Relaxed surfaces of MgAgPd2 (I4/mmm)

Miller indices refer to the conventional cell with roughly a = 4.3 Å, c = 6.8 Å. A slab's termination, or an adsorbate's site, needn't be the most stable one. Unless it was free, the lattice is the bulk crystal's, which may come from another functional.

A (112) slab (7 Ag, 7 Mg and 14 Pd atoms), relaxed in r2SCAN:
28
Lattice="4.6435 0 0 0 5.9741 0 0 0 28.1219" pbc="T T F"
Ag 0.015 2.987 7.08
Mg 0.013 0 7.23
Pd 2.334 1.512 7.318
Pd 2.334 4.462 7.318
Pd 0.343 1.516 9.447
Pd 0.343 4.458 9.447
Ag 2.679 0 9.534
Mg 2.693 2.987 9.523
Mg 0.789 0 11.745
Pd 3.125 1.497 11.791
Ag 0.8 2.987 11.761
Pd 3.125 4.477 11.791
Ag 3.522 0 14.061
Pd 1.201 1.492 14.061
Mg 3.522 2.987 14.061
Pd 1.201 4.482 14.061
Pd 3.92 1.497 16.331
Pd 3.92 4.477 16.331
Mg 1.613 0 16.377
Ag 1.601 2.987 16.361
Ag 4.366 0 18.588
Mg 4.352 2.987 18.599
Pd 2.059 1.516 18.675
Pd 2.059 4.458 18.675
Pd 0.068 1.512 20.804
Pd 0.068 4.462 20.804
Mg 2.388 0 20.892
Ag 2.387 2.987 21.042

A (213) slab (14 Ag, 14 Mg and 28 Pd atoms), relaxed in r2SCAN:
56
Lattice="4.6435 0 0 -0.8005 18.4967 0 0 0 24.7411" pbc="T T F"
Ag 2.003 17.903 7.254
Pd 0.453 0.909 7.714
Pd 2.207 10.255 7.717
Mg 2.772 2.312 8.014
Mg -0.079 11.573 8.045
Pd 0.439 3.774 8.45
Ag 2.759 5.242 8.545
Pd 2.269 13.029 8.45
Ag -0.05 14.48 8.544
Pd 0.429 6.607 9.127
Pd 2.268 15.848 9.095
Mg 2.734 8.115 9.341
Mg -0.052 17.327 9.347
Pd 0.376 9.497 9.738
Pd 3.088 0.274 9.797
Ag 0.789 1.765 10.234
Ag 2.699 10.99 10.213
Pd 3.098 3.255 10.504
Pd 0.354 12.49 10.518
Mg 0.815 4.675 10.949
Mg 2.707 13.903 10.955
Pd 3.109 6.111 11.185
Pd 0.352 15.339 11.202
Ag 0.808 7.551 11.643
Ag 2.693 16.768 11.653
Pd 3.132 8.985 11.989
Pd 0.369 18.21 11.969
Mg 3.522 1.198 12.371
Mg 0.8 10.446 12.371
Pd 1.232 2.682 12.772
Pd 3.113 11.907 12.752
Ag 3.551 4.124 13.088
Ag 0.793 13.341 13.098
Pd 1.249 5.553 13.539
Pd 3.136 14.781 13.557
Mg 3.537 6.989 13.786
Mg 0.786 16.217 13.792
Pd 1.247 8.402 14.224
Pd 3.146 17.637 14.237
Ag 1.613 0.63 14.507
Ag 3.545 9.902 14.528
Pd 3.957 2.122 14.944
Pd 1.225 11.395 15.003
Mg 1.653 3.565 15.394
Mg 3.51 12.777 15.4
Pd 3.976 5.044 15.646
Pd 1.171 14.285 15.614
Ag 1.651 6.412 16.197
Ag 3.486 15.65 16.196
Pd 3.975 7.863 16.291
Pd 1.162 17.118 16.291
Mg 4.273 0.083 16.727
Mg 1.68 9.319 16.697
Pd 1.949 1.486 17.027
Pd 4.038 10.637 17.024
Ag 4.241 2.989 17.487
